Relaxed surfaces of Sr2Pd2Bi3 (Cmcm)

Miller indices refer to the conventional cell with roughly a = 4.9 Å, b = 22.0 Å, c = 7.4 Å. A slab's termination, or an adsorbate's site, needn't be the most stable one. Unless it was free, the lattice is the bulk crystal's, which may come from another functional.

A (110) slab (30 Bi, 20 Pd and 20 Sr atoms), relaxed in r2SCAN+rVV10:
70
Lattice="7.3742 0 0 0 11.0228 0 0 0 38.7693" pbc="T T F"
Sr 1.844 1.702 7.764
Sr 5.531 4.889 8.54
Bi 1.844 5.711 8.649
Bi 0.296 9.975 9.002
Bi 3.392 9.975 9.002
Pd 3.986 7.338 9.445
Pd 7.076 7.338 9.445
Bi 3.962 2.3 10.167
Bi 7.099 2.3 10.167
Pd 0.38 4.957 10.955
Pd 3.307 4.957 10.955
Sr 1.844 7.749 11.496
Bi 5.531 6.552 11.567
Sr 5.531 10.215 11.684
Sr 1.844 0.747 12.285
Sr 5.531 3.422 13.019
Bi 1.844 4.515 13.332
Pd 4.011 6.14 13.829
Pd 7.05 6.14 13.829
Bi 0.232 8.938 14.192
Bi 3.455 8.938 14.192
Bi 3.942 1.146 14.957
Bi 7.119 1.146 14.957
Pd 0.355 3.842 15.651
Pd 3.333 3.842 15.651
Bi 5.531 5.468 16.082
Sr 1.844 6.593 16.234
Sr 5.531 9.288 16.827
Sr 1.844 10.693 17.145
Sr 5.531 2.342 17.773
Bi 1.844 3.455 18.025
Pd 4.04 5.072 18.456
Pd 7.021 5.072 18.456
Bi 0.254 7.783 19.009
Bi 3.433 7.783 19.009
Bi 3.941 0.037 19.761
Bi 7.12 0.037 19.761
Pd 0.353 2.749 20.313
Pd 3.334 2.749 20.313
Bi 5.531 4.365 20.744
Sr 1.844 5.478 20.996
Sr 5.531 8.15 21.624
Sr 1.844 9.555 21.942
Sr 5.531 1.228 22.536
Bi 1.844 2.352 22.687
Pd 4.042 3.978 23.118
Pd 7.02 3.978 23.118
Bi 0.255 6.674 23.812
Bi 3.432 6.674 23.812
Bi 3.919 9.906 24.577
Bi 7.142 9.906 24.577
Pd 0.324 1.681 24.94
Pd 3.363 1.681 24.94
Bi 5.531 3.306 25.437
Sr 1.844 4.399 25.751
Sr 5.531 7.074 26.484
Sr 1.844 8.629 27.085
Bi 1.844 1.268 27.202
Sr 5.531 0.072 27.274
Pd 4.067 2.863 27.815
Pd 6.994 2.863 27.815
Bi 0.275 5.52 28.602
Bi 3.412 5.52 28.602
Pd 0.298 0.483 29.325
Pd 3.389 0.483 29.325
Bi 3.983 8.869 29.767
Bi 7.079 8.869 29.767
Bi 5.531 2.11 30.121
Sr 1.844 2.931 30.229
Sr 5.531 6.118 31.005

A (170) slab (30 Bi, 20 Pd and 20 Sr atoms), relaxed in r2SCAN+rVV10:
70
Lattice="7.3742 0 0 0 20.0969 0 0 0 28.3855" pbc="T T F"
Bi 1.844 10.937 7.924
Sr 5.531 0.238 8.589
Sr 1.844 14.395 8.641
Bi 0.359 17.685 8.709
Bi 3.328 17.685 8.709
Bi 3.996 3.373 8.918
Bi 7.065 3.373 8.918
Sr 5.531 6.387 9.227
Pd 0.416 8.931 9.243
Pd 3.271 8.931 9.243
Pd 4.024 11.703 9.433
Pd 7.037 11.703 9.433
Sr 1.844 0.976 9.831
Bi 1.844 6.777 10.211
Bi 5.531 9.687 10.579
Sr 5.531 16.182 11.009
Pd 0.283 4.682 11.372
Pd 3.404 4.682 11.372
Sr 1.844 10.433 11.401
Bi 0.172 13.498 11.435
Bi 3.515 13.498 11.435
Pd 4.007 7.605 11.741
Pd 7.054 7.605 11.741
Bi 3.946 19.354 11.738
Bi 7.115 19.354 11.738
Sr 5.531 2.3 11.92
Sr 1.844 16.759 12.029
Bi 1.844 2.857 12.895
Bi 5.531 5.641 12.939
Sr 5.531 11.884 13.603
Sr 1.844 6.243 13.769
Pd 0.348 0.77 14.068
Pd 3.339 0.77 14.068
Bi 0.236 9.231 14.094
Bi 3.451 9.231 14.094
Pd 4.035 3.722 14.317
Pd 7.026 3.722 14.317
Bi 3.923 15.358 14.291
Bi 7.139 15.358 14.291
Sr 5.531 18.346 14.617
Sr 1.844 12.705 14.783
Bi 1.844 18.948 15.446
Bi 5.531 1.635 15.491
Sr 5.531 7.83 16.356
Sr 1.844 2.192 16.466
Bi 0.259 5.236 16.648
Bi 3.428 5.236 16.648
Pd 0.32 16.985 16.644
Pd 3.367 16.985 16.644
Bi 3.859 11.091 16.951
Bi 7.203 11.091 16.951
Sr 5.531 14.156 16.984
Pd 3.971 19.908 17.014
Pd 7.091 19.908 17.014
Sr 1.844 8.407 17.377
Bi 1.844 14.902 17.806
Bi 5.531 17.812 18.174
Sr 5.531 3.516 18.554
Pd 0.337 12.886 18.953
Pd 3.35 12.886 18.953
Pd 4.103 15.659 19.143
Pd 6.958 15.659 19.143
Sr 1.844 18.202 19.159
Bi 0.309 1.12 19.468
Bi 3.378 1.12 19.468
Bi 4.046 6.904 19.677
Bi 7.015 6.904 19.677
Sr 5.531 10.194 19.744
Sr 1.844 4.254 19.796
Bi 5.531 13.652 20.461
